Relaxed structures from a DFT study of SiH2I adsorbed on Ni/Si-terminated NiSi(010) (axes b < a < c)

They can include metastable forms and reference structures, such as a clean host or a free molecule. Learned potentials proposed many of the starting structures, and made any amorphous part.

A slab (H2INi40Si41), relaxed in rev-vdW-DF2 with the first 32 atoms held:
84
Lattice="11.2008 0 0 -5.6004 10.3126 0 0 0 22.5" pbc="T T F"
Ni 1.742 0.04 6
Ni 7.342 0.04 6
Si -0.473 0.931 6
Si 5.128 0.931 6
Ni 1.058 2.618 6
Ni 6.659 2.618 6
Si 3.273 3.509 6
Si 8.873 3.509 6
Ni 1.742 5.196 6
Ni 7.343 5.196 6
Si -0.473 6.087 6
Si 5.128 6.087 6
Ni 1.058 7.774 6
Ni 6.659 7.774 6
Si -2.328 8.666 6
Si 3.273 8.666 6
Si 2.328 1.647 7.682
Si 7.928 1.647 7.682
Ni -1.058 2.538 7.682
Ni 4.542 2.538 7.682
Si 0.473 4.225 7.682
Si 6.073 4.225 7.682
Ni -1.742 5.117 7.682
Ni 3.858 5.117 7.682
Si -3.273 6.803 7.682
Si 2.328 6.803 7.682
Ni -1.058 7.695 7.682
Ni 4.542 7.695 7.682
Si 0.473 9.382 7.682
Si 6.073 9.382 7.682
Ni -1.742 10.273 7.682
Ni 3.858 10.273 7.682
Si -0.443 0.927 9.335
Si 8.827 3.514 9.323
Si -0.451 6.111 9.322
Ni 1.061 7.792 9.341
Ni 6.643 7.779 9.345
Si -2.341 8.677 9.342
Si 3.259 8.674 9.339
Ni 1.752 0.053 9.365
Ni 7.339 0.059 9.371
Si 5.129 0.949 9.358
Ni 1.082 2.631 9.38
Ni 6.643 2.632 9.357
Si 3.293 3.519 9.363
Ni 1.762 5.202 9.358
Ni 7.325 5.205 9.367
Si 5.124 6.06 9.375
Ni -1.077 2.545 10.931
Ni -1.747 5.15 10.947
Si 0.421 4.257 10.993
Si -3.281 6.823 11.025
Si 2.351 6.785 11.03
Ni -1.092 7.703 11.012
Ni 4.532 7.686 11.002
Si 0.479 9.338 11.031
Si 6.05 9.37 11.025
Ni -1.719 10.282 11.038
Ni 3.869 10.279 10.997
Si 2.351 1.655 11.078
Si 7.936 1.683 11.074
Ni 4.533 2.543 11.076
Si 6.111 4.169 11.104
Ni 3.899 5.095 11.121
Ni 7.399 0.028 12.544
Ni 0.969 2.679 12.51
Ni 1.66 5.248 12.55
Ni 1.71 0.071 12.564
Si -0.429 0.911 12.637
Si 5.328 0.909 12.559
Si 8.943 3.537 12.638
Ni 7.397 5.25 12.579
Ni 1.059 7.77 12.566
Ni 6.665 7.827 12.588
Si 3.121 3.512 12.707
Si -0.475 6.068 12.68
Si 5.23 6.112 12.668
Si 3.216 8.588 12.676
Si -2.407 8.657 12.672
Ni 6.787 2.668 12.768
Si 3.701 2.928 14.891
H 3.549 1.464 15.169
I 6.185 3.322 15.312
H 3.015 3.711 15.963

A slab (H2INi40Si41), relaxed in rev-vdW-DF2 with the first 32 atoms held:
84
Lattice="11.2008 0 0 -5.6004 10.3126 0 0 0 22.5" pbc="T T F"
Ni 1.742 0.04 6
Ni 7.342 0.04 6
Si -0.473 0.931 6
Si 5.128 0.931 6
Ni 1.058 2.618 6
Ni 6.659 2.618 6
Si 3.273 3.509 6
Si 8.873 3.509 6
Ni 1.742 5.196 6
Ni 7.343 5.196 6
Si -0.473 6.087 6
Si 5.128 6.087 6
Ni 1.058 7.774 6
Ni 6.659 7.774 6
Si -2.328 8.666 6
Si 3.273 8.666 6
Si 2.328 1.647 7.682
Si 7.928 1.647 7.682
Ni -1.058 2.538 7.682
Ni 4.542 2.538 7.682
Si 0.473 4.225 7.682
Si 6.073 4.225 7.682
Ni -1.742 5.117 7.682
Ni 3.858 5.117 7.682
Si -3.273 6.803 7.682
Si 2.328 6.803 7.682
Ni -1.058 7.695 7.682
Ni 4.542 7.695 7.682
Si 0.473 9.382 7.682
Si 6.073 9.382 7.682
Ni -1.742 10.273 7.682
Ni 3.858 10.273 7.682
Ni 7.347 0.042 9.347
Si -0.453 0.927 9.341
Ni 1.054 2.633 9.341
Si 3.253 3.505 9.331
Si 8.859 3.542 9.346
Ni 1.735 5.207 9.342
Si 5.157 6.106 9.334
Si 3.268 8.67 9.35
Ni 1.753 0.038 9.375
Si 5.138 0.929 9.355
Ni 6.655 2.638 9.365
Ni 7.346 5.225 9.372
Si -0.488 6.099 9.371
Ni 1.045 7.784 9.361
Ni 6.671 7.788 9.361
Si -2.325 8.659 9.358
Ni 3.866 5.114 10.943
Si 7.929 1.62 11.019
Si 2.35 1.665 11.019
Ni -1.066 2.548 10.974
Ni 4.531 2.547 11.019
Si 0.481 4.22 11.038
Si 2.337 6.798 11.021
Ni 4.524 7.689 11.022
Si 6.065 9.348 11.05
Si 0.472 9.371 11.043
Ni -1.715 10.282 11.049
Ni 3.88 10.283 11.018
Si 6.079 4.237 11.062
Ni -1.732 5.134 11.083
Si -3.312 6.809 11.139
Ni -1.085 7.692 11.074
Ni 1.717 0.106 12.531
Ni 7.343 0.071 12.586
Ni 6.656 2.635 12.564
Ni 1.083 2.659 12.573
Si 8.774 3.452 12.595
Ni 1.795 5.219 12.577
Si -0.32 6.072 12.642
Ni 1.096 7.812 12.581
Si 5.207 0.915 12.681
Si -0.413 0.952 12.654
Si 3.242 3.479 12.697
Ni 7.289 5.213 12.712
Si 5.103 6.007 12.652
Ni 6.535 7.81 12.741
Si -2.393 8.696 12.66
Si 3.21 8.654 12.657
H 6.238 7.986 14.378
Si -3.363 8.047 14.649
I -2.961 5.681 15.446
H -3.315 8.935 15.847

A slab (H2INi40Si41), relaxed in rev-vdW-DF2 with the first 32 atoms held:
84
Lattice="11.2008 0 0 -5.6004 10.3126 0 0 0 22.5" pbc="T T F"
Ni 1.742 0.04 6
Ni 7.342 0.04 6
Si -0.473 0.931 6
Si 5.128 0.931 6
Ni 1.058 2.618 6
Ni 6.659 2.618 6
Si 3.273 3.509 6
Si 8.873 3.509 6
Ni 1.742 5.196 6
Ni 7.343 5.196 6
Si -0.473 6.087 6
Si 5.128 6.087 6
Ni 1.058 7.774 6
Ni 6.659 7.774 6
Si -2.328 8.666 6
Si 3.273 8.666 6
Si 2.328 1.647 7.682
Si 7.928 1.647 7.682
Ni -1.058 2.538 7.682
Ni 4.542 2.538 7.682
Si 0.473 4.225 7.682
Si 6.073 4.225 7.682
Ni -1.742 5.117 7.682
Ni 3.858 5.117 7.682
Si -3.273 6.803 7.682
Si 2.328 6.803 7.682
Ni -1.058 7.695 7.682
Ni 4.542 7.695 7.682
Si 0.473 9.382 7.682
Si 6.073 9.382 7.682
Ni -1.742 10.273 7.682
Ni 3.858 10.273 7.682
Ni 1.758 0.051 9.349
Ni 7.332 0.05 9.346
Si -0.439 0.938 9.326
Ni 6.637 2.626 9.344
Si 8.843 3.525 9.322
Ni 1.756 5.198 9.345
Si -0.457 6.093 9.343
Si 5.149 6.101 9.348
Si 3.247 8.667 9.332
Si 5.115 0.927 9.371
Ni 1.072 2.629 9.37
Si 3.27 3.495 9.358
Ni 7.343 5.211 9.365
Ni 1.054 7.787 9.355
Ni 6.677 7.803 9.407
Si -2.323 8.685 9.35
Si 7.932 1.659 11.008
Ni -1.083 2.559 10.952
Si 0.459 4.239 11.023
Si 6.057 4.19 11.039
Ni -1.715 5.116 11.016
Ni 3.874 5.11 11.007
Si 2.353 6.794 11.023
Ni -1.057 7.701 11.007
Ni 4.528 7.718 10.997
Ni 3.856 10.294 10.951
Si 2.291 1.57 11.098
Ni 4.508 2.521 11.064
Si -3.222 6.797 11.057
Si 0.492 9.371 11.057
Si 6.051 9.455 11.063
Ni -1.716 10.265 11.097
Ni 6.629 7.82 12.486
Ni 7.403 0.088 12.576
Ni 0.993 2.66 12.559
Ni 6.704 2.652 12.589
Si 3.141 3.49 12.636
Ni 1.737 5.232 12.568
Ni 7.353 5.206 12.553
Si 5.225 6.069 12.609
Ni 1.096 7.79 12.569
Si 3.217 8.638 12.649
Si 5.268 0.921 12.66
Si 10.641 0.974 12.663
Si 8.841 3.469 12.671
Si -0.388 6.079 12.668
Si -2.439 8.673 12.655
Ni 1.591 0.108 12.765
Si -1.697 8.582 14.855
H -0.317 8.956 15.289
I 2.41 0.326 15.353
H -2.215 7.485 15.726

A slab (H2INi40Si41), relaxed in rev-vdW-DF2 with the first 32 atoms held:
84
Lattice="11.2008 0 0 -5.6004 10.3126 0 0 0 22.5" pbc="T T F"
Ni 1.742 0.04 6
Ni 7.342 0.04 6
Si -0.473 0.931 6
Si 5.128 0.931 6
Ni 1.058 2.618 6
Ni 6.659 2.618 6
Si 3.273 3.509 6
Si 8.873 3.509 6
Ni 1.742 5.196 6
Ni 7.343 5.196 6
Si -0.473 6.087 6
Si 5.128 6.087 6
Ni 1.058 7.774 6
Ni 6.659 7.774 6
Si -2.328 8.666 6
Si 3.273 8.666 6
Si 2.328 1.647 7.682
Si 7.928 1.647 7.682
Ni -1.058 2.538 7.682
Ni 4.542 2.538 7.682
Si 0.473 4.225 7.682
Si 6.073 4.225 7.682
Ni -1.742 5.117 7.682
Ni 3.858 5.117 7.682
Si -3.273 6.803 7.682
Si 2.328 6.803 7.682
Ni -1.058 7.695 7.682
Ni 4.542 7.695 7.682
Si 0.473 9.382 7.682
Si 6.073 9.382 7.682
Ni -1.742 10.273 7.682
Ni 3.858 10.273 7.682
Ni 1.761 0.044 9.341
Ni 7.338 0.055 9.348
Si -0.458 0.943 9.341
Si 5.141 0.94 9.342
Si 3.239 3.503 9.331
Si 5.181 6.092 9.314
Si 3.244 8.689 9.312
Ni 1.045 2.631 9.358
Ni 6.673 2.642 9.39
Si 8.892 3.526 9.366
Ni 1.717 5.205 9.376
Ni 7.371 5.205 9.352
Si -0.505 6.09 9.387
Ni 1.031 7.781 9.36
Ni 6.684 7.787 9.367
Si -2.318 8.648 9.37
Ni 3.87 5.129 10.918
Ni 4.547 7.728 10.919
Si 2.347 1.633 11.027
Si 7.946 1.623 11.04
Ni 4.522 2.54 10.988
Si 6.043 4.274 11.044
Si 2.387 6.847 10.981
Si 0.451 9.365 11.031
Si 6.082 9.403 11.02
Ni -1.73 10.266 11.016
Ni 3.893 10.28 11
Ni -1.067 2.534 11.061
Si 0.477 4.197 11.067
Ni -1.73 5.116 11.147
Si -3.32 6.735 11.112
Ni -1.102 7.689 11.115
Ni 6.603 2.649 12.498
Ni 1.849 5.256 12.497
Ni 7.359 0.041 12.552
Ni 1.729 0.087 12.592
Si 5.213 0.887 12.646
Ni 1.096 2.634 12.579
Si 3.229 3.473 12.647
Si 8.741 3.457 12.631
Si -0.261 6.107 12.63
Si 5.012 6.132 12.648
Ni 1.162 7.84 12.552
Ni 6.577 7.815 12.57
Si -0.398 0.904 12.68
Si 3.308 8.644 12.688
Si -2.473 8.665 12.667
Ni 7.158 5.232 12.776
H 7.407 5.609 14.377
Si 8.366 4.362 14.67
I -0.859 5.841 15.428
H 7.843 3.732 15.917

A slab (H2INi40Si41), relaxed in rev-vdW-DF2 with the first 32 atoms held:
84
Lattice="11.2008 0 0 -5.6004 10.3126 0 0 0 22.5" pbc="T T F"
Ni 1.742 0.04 6
Ni 7.342 0.04 6
Si -0.473 0.931 6
Si 5.128 0.931 6
Ni 1.058 2.618 6
Ni 6.659 2.618 6
Si 3.273 3.509 6
Si 8.873 3.509 6
Ni 1.742 5.196 6
Ni 7.343 5.196 6
Si -0.473 6.087 6
Si 5.128 6.087 6
Ni 1.058 7.774 6
Ni 6.659 7.774 6
Si -2.328 8.666 6
Si 3.273 8.666 6
Si 2.328 1.647 7.682
Si 7.928 1.647 7.682
Ni -1.058 2.538 7.682
Ni 4.542 2.538 7.682
Si 0.473 4.225 7.682
Si 6.073 4.225 7.682
Ni -1.742 5.117 7.682
Ni 3.858 5.117 7.682
Si -3.273 6.803 7.682
Si 2.328 6.803 7.682
Ni -1.058 7.695 7.682
Ni 4.542 7.695 7.682
Si 0.473 9.382 7.682
Si 6.073 9.382 7.682
Ni -1.742 10.273 7.682
Ni 3.858 10.273 7.682
Si -0.444 0.934 9.332
Si 5.127 0.954 9.348
Ni 1.072 2.632 9.348
Ni 6.647 2.634 9.349
Si 8.846 3.517 9.329
Ni 1.766 5.201 9.345
Si -0.442 6.104 9.325
Ni 6.649 7.78 9.347
Si -2.341 8.667 9.345
Si 3.255 8.677 9.348
Ni 1.749 0.049 9.354
Ni 7.327 0.064 9.407
Si 3.288 3.503 9.373
Ni 7.333 5.203 9.371
Si 5.137 6.073 9.355
Ni 1.059 7.793 9.365
Ni -1.056 2.558 10.956
Si 0.469 4.238 11.009
Ni -1.717 5.141 10.96
Si -3.265 6.815 11.03
Si 2.346 6.771 11.039
Ni -1.088 7.692 11.024
Ni 4.529 7.684 11.005
Si 6.049 9.372 11.024
Ni -1.744 10.281 11.001
Ni 3.876 10.299 10.995
Si 2.308 1.638 11.06
Si 7.949 1.719 11.063
Ni 4.516 2.528 11.102
Si 6.108 4.149 11.099
Ni 3.894 5.103 11.057
Si 0.419 9.373 11.052
Ni 7.373 0.079 12.479
Ni 1.703 0.059 12.574
Si -0.418 0.912 12.643
Si 5.241 0.93 12.649
Ni 1 2.672 12.579
Ni 1.7 5.231 12.588
Ni 7.402 5.235 12.568
Si 5.254 6.068 12.636
Ni 1.051 7.79 12.552
Ni 6.658 7.814 12.573
Si 3.181 8.643 12.615
Si 3.135 3.502 12.666
Si 8.948 3.546 12.665
Si -0.436 6.055 12.668
Si -2.421 8.659 12.67
Ni 6.801 2.683 12.765
Si 4.482 0.814 14.842
H 3.109 1.223 15.266
I 6.013 2.84 15.365
H -0.629 10.012 15.709
